Relaxed structures: MgBr2 on ZrS2

In the stack, the two sheets are strained by up to about 3% to share a cell.

The stack (Br24Mg12S26Zr13), relaxed in r2SCAN+rVV10:
75
Lattice="13.2537 0 0 -6.6269 11.4781 0 0 0 23.3164" pbc="T T F"
S 7.644 0.295 7.004
S 4.081 1.187 7.002
S 0.508 2.066 6.999
S 10.189 2.944 7.005
S 6.627 3.827 7.002
S 3.057 4.712 7.004
S -0.509 5.593 7.003
S 9.179 6.474 7.002
S 5.609 7.352 7
S 2.036 8.241 7.002
S -1.528 9.124 7.001
S -5.098 10.008 6.996
S 4.583 10.891 6.998
Zr 13.251 0.003 8.434
Zr 9.681 0.881 8.447
Zr 6.116 1.77 8.448
Zr 2.547 2.654 8.446
Zr -1.023 3.532 8.445
Zr 8.665 4.415 8.447
Zr 5.099 5.298 8.447
Zr -2.037 7.064 8.447
Zr 7.65 7.947 8.44
Zr 4.078 8.828 8.44
Zr 0.508 9.713 8.447
Zr -3.059 10.6 8.438
Zr 1.529 6.183 8.451
S 2.033 0.593 9.872
S 11.719 1.467 9.879
S 8.154 2.355 9.896
S 4.586 3.241 9.894
S 1.011 4.123 9.891
S -2.55 5.004 9.893
S 7.142 5.89 9.888
S 3.573 6.768 9.89
S 0 7.654 9.897
S -3.563 8.545 9.879
S 6.12 9.416 9.869
S 2.549 10.292 9.888
S -1.024 11.19 9.888
Br 2.523 0.162 13.319
Br 9.143 0.179 13.303
Br -0.785 2.093 13.314
Br 5.836 2.081 13.3
Br 2.526 3.992 13.298
Br 9.144 3.995 13.296
Br -0.796 5.907 13.295
Br 5.818 5.911 13.304
Br -4.117 7.816 13.315
Br 2.515 7.832 13.3
Br -0.795 9.724 13.299
Br 5.828 9.738 13.32
Mg 0.289 0.165 14.808
Mg 6.916 0.165 14.805
Mg 3.641 2.055 14.806
Mg 10.265 2.058 14.806
Mg 0.328 4.014 14.805
Mg 6.954 4.014 14.805
Mg -3.024 5.903 14.806
Mg 3.602 5.904 14.805
Mg 0.326 7.794 14.805
Mg 6.953 7.794 14.807
Mg -2.985 9.752 14.806
Mg 3.64 9.754 14.806
Br 4.731 0.169 16.327
Br 11.353 0.173 16.327
Br 1.416 2.084 16.307
Br 8.039 2.084 16.307
Br -1.9 3.998 16.305
Br 4.729 3.995 16.305
Br 1.414 5.909 16.323
Br 8.039 5.906 16.326
Br -1.899 7.82 16.305
Br 4.724 7.821 16.308
Br -5.212 9.735 16.308
Br 1.414 9.737 16.304
